Relaxed surfaces of Sc3Fe14Mn4In4Sn14 (Cmmm)

Miller indices refer to the conventional cell with roughly a = 5.3 Å, b = 9.4 Å, c = 27.1 Å. A slab's termination, or an adsorbate's site, needn't be the most stable one. Unless it was free, the lattice is the bulk crystal's, which may come from another functional.

A (001) slab (28 Fe, 8 In, 8 Mn, 6 Sc and 28 Sn atoms, net moment 1.7 μB), relaxed in r2SCAN with the first 67 atoms held:
78
Lattice="5.343 0 0 2.6715 4.682 0 0 0 67.6201" pbc="T T F"
Sn 2.671 1.567 10.479
Sn 5.343 3.115 10.479
Fe 2.671 0 12.676
Fe 1.336 2.341 12.68
Fe 4.007 2.341 12.68
Sn 0 0 13.43
Sn 2.671 1.556 14.939
Sn 5.343 3.126 14.939
Sn 0 0 16.447
Fe 2.671 0 17.201
Fe 1.336 2.341 17.197
Fe 4.007 2.341 17.197
Sc 0 0 19.427
Sn 2.671 1.567 19.398
Sn 5.343 3.115 19.398
Mn 2.671 0 21.597
Fe 1.336 2.341 21.604
Fe 4.007 2.341 21.604
Sn 0 0 22.427
In 2.671 1.575 23.943
In 5.343 3.107 23.943
Sn 0 0 25.488
Mn 2.671 0 26.294
Fe 1.336 2.341 26.267
Fe 4.007 2.341 26.267
Sc 0 0 28.498
Sn 2.671 1.59 28.498
Sn 5.343 3.092 28.498
Mn 2.671 0 30.701
Fe 1.336 2.341 30.728
Fe 4.007 2.341 30.728
Sn 0 0 31.507
In 2.671 1.575 33.052
In 5.343 3.107 33.052
Sn 0 0 34.568
Mn 2.671 0 35.399
Fe 1.336 2.341 35.391
Fe 4.007 2.341 35.391
Sc 0 0 37.569
Sn 2.671 1.567 37.597
Sn 5.343 3.115 37.597
Fe 2.671 0 39.794
Fe 1.336 2.341 39.798
Fe 4.007 2.341 39.798
Sn 0 0 40.548
Sn 2.671 1.556 42.057
Sn 5.343 3.126 42.057
Sn 0 0 43.565
Fe 2.671 0 44.319
Fe 1.336 2.341 44.315
Fe 4.007 2.341 44.315
Sc 0 0 46.545
Sn 2.671 1.567 46.516
Sn 5.343 3.115 46.516
Mn 2.671 0 48.715
Fe 1.336 2.341 48.722
Fe 4.007 2.341 48.722
Sn 0 0 49.545
In 2.671 1.575 51.061
In 5.343 3.107 51.061
Sn 0 0 52.606
Mn 2.671 0 53.412
Fe 1.336 2.341 53.385
Fe 4.007 2.341 53.385
Sc 0 0 55.616
Sn 2.671 1.59 55.616
Sn 5.343 3.092 55.616
Sn 0 0 7.433
Mn 2.671 0 8.159
Fe 1.336 2.341 8.274
Fe 4.007 2.341 8.274
Sc 0 0 10.468
Mn 2.671 0 57.862
Fe 1.336 2.341 57.881
Fe 4.007 2.341 57.881
Sn 0 0 58.616
In 2.671 1.577 60.355
In 5.343 3.105 60.355

A (001) slab with F added as an adsorbate (1 F, 28 Fe, 8 In, 8 Mn, 6 Sc and 28 Sn atoms, net moment 1.5 μB), relaxed in r2SCAN with the first 71 atoms held:
79
Lattice="5.343 0 0 2.6715 4.682 0 0 0 67.6201" pbc="T T F"
In 2.671 1.577 6.015
In 5.343 3.105 6.015
Sn 0 0 7.754
Mn 2.671 0 8.508
Fe 1.336 2.341 8.489
Fe 4.007 2.341 8.489
Sc 0 0 10.754
Sn 2.671 1.59 10.754
Sn 5.343 3.092 10.754
Mn 2.671 0 12.958
Fe 1.336 2.341 12.985
Fe 4.007 2.341 12.985
Sn 0 0 13.764
In 2.671 1.575 15.309
In 5.343 3.107 15.309
Sn 0 0 16.825
Fe 1.336 2.341 17.648
Fe 4.007 2.341 17.648
Mn 2.671 0 17.656
Sc 0 0 19.826
Sn 2.671 1.567 19.854
Sn 5.343 3.115 19.854
Fe 2.671 0 22.051
Fe 1.336 2.341 22.055
Fe 4.007 2.341 22.055
Sn 0 0 22.805
Sn 2.671 1.556 24.314
Sn 5.343 3.126 24.314
Sn 0 0 25.822
Fe 2.671 0 26.576
Fe 1.336 2.341 26.572
Fe 4.007 2.341 26.572
Sc 0 0 28.802
Sn 2.671 1.567 28.773
Sn 5.343 3.115 28.773
Mn 2.671 0 30.972
Fe 1.336 2.341 30.979
Fe 4.007 2.341 30.979
Sn 0 0 31.802
In 2.671 1.575 33.318
In 5.343 3.107 33.318
Sn 0 0 34.863
Fe 1.336 2.341 35.642
Fe 4.007 2.341 35.642
Mn 2.671 0 35.669
Sc 0 0 37.873
Sn 2.671 1.59 37.873
Sn 5.343 3.092 37.873
Mn 2.671 0 40.076
Fe 1.336 2.341 40.103
Fe 4.007 2.341 40.103
Sn 0 0 40.882
In 2.671 1.575 42.427
In 5.343 3.107 42.427
Sn 0 0 43.943
Mn 2.671 0 44.774
Fe 1.336 2.341 44.766
Fe 4.007 2.341 44.766
Sc 0 0 46.944
Sn 2.671 1.567 46.972
Sn 5.343 3.115 46.972
Fe 2.671 0 49.169
Fe 1.336 2.341 49.173
Fe 4.007 2.341 49.173
Sn 0 0 49.923
Sn 2.671 1.556 51.432
Sn 5.343 3.126 51.432
Sn 0 0 52.94
Fe 2.671 0 53.694
Fe 1.336 2.341 53.69
Fe 4.007 2.341 53.69
Sn 2.671 1.552 55.876
Sn 5.343 3.126 55.898
Sc 2.671 4.681 55.888
Fe 1.415 2.355 58.093
Fe 3.928 2.355 58.093
Mn 2.671 0.064 58.168
Sn 5.343 0.057 58.9
F 5.343 3.1 59.467

A (001) slab (28 Fe, 8 In, 8 Mn, 6 Sc and 28 Sn atoms, net moment 1.2 μB), relaxed in r2SCAN with the first 71 atoms held:
78
Lattice="5.343 0 0 2.6715 4.682 0 0 0 67.6201" pbc="T T F"
In 2.671 1.577 6.015
In 5.343 3.105 6.015
Sn 0 0 7.754
Mn 2.671 0 8.508
Fe 1.336 2.341 8.489
Fe 4.007 2.341 8.489
Sc 0 0 10.754
Sn 2.671 1.59 10.754
Sn 5.343 3.092 10.754
Mn 2.671 0 12.958
Fe 1.336 2.341 12.985
Fe 4.007 2.341 12.985
Sn 0 0 13.764
In 2.671 1.575 15.309
In 5.343 3.107 15.309
Sn 0 0 16.825
Fe 1.336 2.341 17.648
Fe 4.007 2.341 17.648
Mn 2.671 0 17.656
Sc 0 0 19.826
Sn 2.671 1.567 19.854
Sn 5.343 3.115 19.854
Fe 2.671 0 22.051
Fe 1.336 2.341 22.055
Fe 4.007 2.341 22.055
Sn 0 0 22.805
Sn 2.671 1.556 24.314
Sn 5.343 3.126 24.314
Sn 0 0 25.822
Fe 2.671 0 26.576
Fe 1.336 2.341 26.572
Fe 4.007 2.341 26.572
Sc 0 0 28.802
Sn 2.671 1.567 28.773
Sn 5.343 3.115 28.773
Mn 2.671 0 30.972
Fe 1.336 2.341 30.979
Fe 4.007 2.341 30.979
Sn 0 0 31.802
In 2.671 1.575 33.318
In 5.343 3.107 33.318
Sn 0 0 34.863
Fe 1.336 2.341 35.642
Fe 4.007 2.341 35.642
Mn 2.671 0 35.669
Sc 0 0 37.873
Sn 2.671 1.59 37.873
Sn 5.343 3.092 37.873
Mn 2.671 0 40.076
Fe 1.336 2.341 40.103
Fe 4.007 2.341 40.103
Sn 0 0 40.882
In 2.671 1.575 42.427
In 5.343 3.107 42.427
Sn 0 0 43.943
Mn 2.671 0 44.774
Fe 1.336 2.341 44.766
Fe 4.007 2.341 44.766
Sc 0 0 46.944
Sn 2.671 1.567 46.972
Sn 5.343 3.115 46.972
Fe 2.671 0 49.169
Fe 1.336 2.341 49.173
Fe 4.007 2.341 49.173
Sn 0 0 49.923
Sn 2.671 1.556 51.432
Sn 5.343 3.126 51.432
Sn 0 0 52.94
Fe 2.671 0 53.694
Fe 1.336 2.341 53.69
Fe 4.007 2.341 53.69
Sc 5.343 0.003 55.899
Sn 2.671 1.552 55.891
Sn 5.343 3.133 55.89
Fe 4.011 2.336 58.087
Fe 6.675 2.336 58.087
Mn 5.343 4.677 58.22
Sn 2.671 4.675 58.933
